Relaxed crystal structures

TbIrH3 (Cmcm), relaxed in r2SCAN:
{"group": "Cmcm", "cell": {"a": 3.847, "b": 11.341, "c": 4.658}, "sites": [["Tb", "4c", 0, 0.1259, 0.25], ["Ir", "4c", 0, 0.4172, 0.25], ["H", "4c", 0, 0.9158, 0.25], ["H", "8f", 0, 0.3131, 0.5009]]}

K2LiIrH6 (Fm-3m), relaxed in r2SCAN:
{"group": "Fm-3m", "cell": {"a": 7.823}, "sites": [["K", "8c", 0.25, 0.25, 0.25], ["Li", "4b", 0.5, 0.5, 0.5], ["Ir", "4a", 0, 0, 0], ["H", "24e", 0.2163, 0, 0]]}

K2LiIrH6 (P-3m1), relaxed in r2SCAN:
{"group": "P-3m1", "cell": {"a": 5.723, "c": 4.919}, "sites": [["K", "2d", "1/3", "2/3", 0.2856], ["Li", "1a", 0, 0, 0], ["Ir", "1b", 0, 0, 0.5], ["H", "6i", 0.1381, 0.8619, 0.6987]]}

KMgIrH6 (P3m1), relaxed in r2SCAN:
{"group": "P3m1", "cell": {"a": 5.983, "c": 4.975}, "sites": [["K", "1b", "1/3", "2/3", 0.28], ["Mg", "1a", 0, 0, -0.0925], ["Ir", "1a", 0, 0, 0.4074], ["H", "3d", 0.1321, 0.8679, 0.6028], ["H", "3d", 0.8652, 0.1348, 0.2223]]}

IrAlH6 (P312), relaxed in r2SCAN:
{"group": "P312", "cell": {"a": 4.338, "c": 5.056}, "sites": [["Al", "1d", "1/3", "2/3", 0.5], ["Ir", "1f", "2/3", "1/3", 0.5], ["H", "6l", 0.3611, 0.0492, 0.7089]]}

Li3IrH6 (P-31m), relaxed in r2SCAN:
{"group": "P-31m", "cell": {"a": 4.832, "c": 5.083}, "sites": [["Ir", "1a", 0, 0, 0], ["Li", "1b", 0, 0, 0.5], ["Li", "2c", "1/3", "2/3", 0], ["H", "6k", 0.2772, 0, 0.1956]]}

Li3IrH6 (P-31m), relaxed in HSEsol:
{"group": "P-31m", "cell": {"a": 4.792, "c": 5.063}, "sites": [["Ir", "1a", 0, 0, 0], ["Li", "1b", 0, 0, 0.5], ["Li", "2c", "1/3", "2/3", 0], ["H", "6k", 0.2784, 0, 0.1959]]}

LiMgIrH6 (P-31c), relaxed in r2SCAN:
{"group": "P-31c", "cell": {"a": 4.925, "c": 9.976}, "sites": [["Ir", "2a", 0, 0, 0.25], ["Mg", "2b", 0, 0, 0], ["Li", "2c", "1/3", "2/3", 0.25], ["H", "12i", 0.2865, 0.0133, 0.3446]]}

LiMgIrH6 (P-43m), relaxed in r2SCAN:
{"group": "P-43m", "cell": {"a": 6.638}, "sites": [["Li", "1a", 0, 0, 0], ["Li", "3d", 0.5, 0, 0], ["Mg", "1b", 0.5, 0.5, 0.5], ["Mg", "3c", 0, 0.5, 0.5], ["Ir", "4e", 0.258, 0.258, 0.258], ["H", "12i", 0.2497, 0.2497, 0.5065], ["H", "12i", 0.2519, 0.2519, 0.0095]]}

NaMgIrH6 (P-43m), relaxed in r2SCAN:
{"group": "P-43m", "cell": {"a": 6.864}, "sites": [["Na", "1a", 0, 0, 0], ["Na", "3d", 0.5, 0, 0], ["Mg", "1b", 0.5, 0.5, 0.5], ["Mg", "3c", 0, 0.5, 0.5], ["Ir", "4e", 0.2673, 0.2673, 0.2673], ["H", "12i", 0.2591, 0.2591, 0.5068], ["H", "12i", 0.2637, 0.2637, 0.0247]]}

NaMgIrH6 (P4/nmm), relaxed in r2SCAN:
{"group": "P4/nmm", "origin": 2, "cell": {"a": 4.819, "c": 7.033}, "sites": [["Mg", "2a", 0.75, 0.25, 0], ["Na", "2b", 0.75, 0.25, 0.5], ["Ir", "2c", 0.25, 0.25, 0.2148], ["H", "2c", 0.25, 0.25, 0.9815], ["H", "2c", 0.25, 0.25, 0.4521], ["H", "8j", 0.4923, 0.4923, 0.2269]]}

NaMgIrH6 (R-3m), relaxed in r2SCAN:
{"group": "R-3m", "cell": {"a": 4.81, "c": 24.235}, "sites": [["Ir", "6c", 0, 0, 0.2408], ["Mg", "6c", 0, 0, 0.1241], ["Na", "6c", 0, 0, 0.3716], ["H", "18h", 0.8398, 0.1602, 0.2819], ["H", "18h", 0.1659, 0.8341, 0.2041]]}
